Relaxed structures from a DFT study of the aqueous cleavage of the Ge-F bond of Ge(OH)3-F by H2O2 (keeping its O-O bond); 3 further explicit waters

They can include metastable forms and fragments. Learned potentials proposed many of the starting structures.

The reactants' complex (1 F, 1 Ge, 11 H and 8 O atoms, singlet), relaxed in B3LYP-D4 in a continuum of water:
21
pbc="F F F"
O 0.127 2.114 0.606
Ge -1.385 1.223 0.492
O -1.866 0.324 1.92
O -1.51 0.209 -0.951
F -2.632 2.466 0.412
O 1.022 -1.734 0.025
O -0.156 -2.159 -0.683
O 1.894 0.702 -0.886
O -0.009 -1.587 2.531
O 0.066 1.163 -2.88
H 0.847 1.665 0.085
H -1.206 -0.373 2.168
H -1.005 0.589 -1.731
H 0.715 -1.7 0.971
H -0.665 -1.314 -0.799
H 2.857 0.791 -0.82
H 1.672 -0.208 -0.568
H 0.604 -1.318 3.234
H -0.395 -2.425 2.835
H 0.869 1.014 -2.328
H 0.156 0.56 -3.634

The products' complex (1 F, 1 Ge, 11 H and 8 O atoms, singlet), relaxed in B3LYP-D4 in a continuum of water:
21
pbc="F F F"
O -0.043 1.777 -1.435
Ge -1.34 1.401 -0.314
O -1.063 1.801 1.391
O -2.736 2.199 -1.051
F 2.143 0.384 -0.896
O -1.733 -1.012 -1.404
O -1.613 -0.386 -0.104
O 0.089 -1.657 1.651
O 2.111 -0.078 1.41
O 0.775 -1.761 -1.809
H 0.797 1.291 -1.227
H -0.915 2.751 1.533
H -3.537 2.13 -0.505
H -0.789 -1.324 -1.569
H -0.568 -1.264 1.029
H -0.331 -1.623 2.524
H 1.327 -0.718 1.563
H 2.156 0.154 0.277
H 2.922 -0.547 1.671
H 1.337 -1.013 -1.499
H 1.009 -2.506 -1.235

An intermediate (1 F, 1 Ge, 11 H and 8 O atoms, singlet), relaxed in B3LYP-D4 in a continuum of water:
21
pbc="F F F"
O 0.017 2.318 1.617
Ge 0.665 1.232 0.354
O 1.246 -0.41 0.812
O 0.482 1.622 -1.395
F 2.359 1.958 0.429
O -1.282 -1.028 -1.947
O -0.667 -0.252 -2.995
O -1.174 0.502 0.233
O 0.694 -2.46 -0.945
O -1.949 -0.843 2.342
H 0.725 2.887 1.96
H -1.189 -1.294 2.745
H 1.297 2.02 -1.741
H -0.548 -1.657 -1.667
H -0.215 0.475 -2.488
H -1.312 -0.093 -0.56
H 0.965 -1.757 -0.305
H 2.199 -0.385 1
H -1.472 -0.008 1.051
H -2.293 -0.265 3.041
H 1.451 -2.565 -1.542

An intermediate (1 F, 1 Ge, 11 H and 8 O atoms, singlet), relaxed in B3LYP-D4 in a continuum of water:
21
pbc="F F F"
O 2.097 -1.57 -1.501
Ge 1.404 0.053 -1.714
O -0.386 0.223 -1.722
O 2.376 1.531 -1.517
F 1.598 0.042 -3.508
O 1.232 0.113 0.433
O 0.992 -1.137 1.093
O -2.646 0.518 1.763
O -1.49 -1.38 0.153
O -0.293 1.808 1.504
H 1.981 -1.877 -0.583
H -0.723 0.225 -2.633
H 2.587 1.716 -0.588
H 0.595 0.811 0.886
H 0.051 -1.357 0.819
H -2.808 0.172 2.654
H -1.831 -2.228 -0.168
H -1.236 -0.856 -0.648
H -2.365 -0.263 1.229
H 0.043 2.076 2.374
H -1.177 1.381 1.675

An intermediate (1 F, 1 Ge, 11 H and 8 O atoms, singlet), relaxed in B3LYP-D4 in a continuum of water:
21
pbc="F F F"
O -1.365 1.22 0.92
Ge -1.297 -0.589 0.874
O -0.881 -1.459 -0.66
O -1.584 -1.561 2.355
F -3.102 -0.67 0.483
O 1.259 -1.635 1.4
O 0.601 -0.361 1.242
O 0.207 2.839 -0.604
O 1.895 0.916 -0.532
O 1.099 -0.699 -2.347
H -2.287 1.506 0.811
H -1.689 -1.761 -1.107
H -0.748 -1.742 2.814
H 1.36 -1.954 0.483
H 1.432 0.417 0.247
H 0.458 3.625 -0.094
H -0.419 2.333 -0.025
H 1.324 1.762 -0.633
H 1.679 0.314 -1.339
H 1.696 -1.447 -2.505
H 0.362 -1.056 -1.785
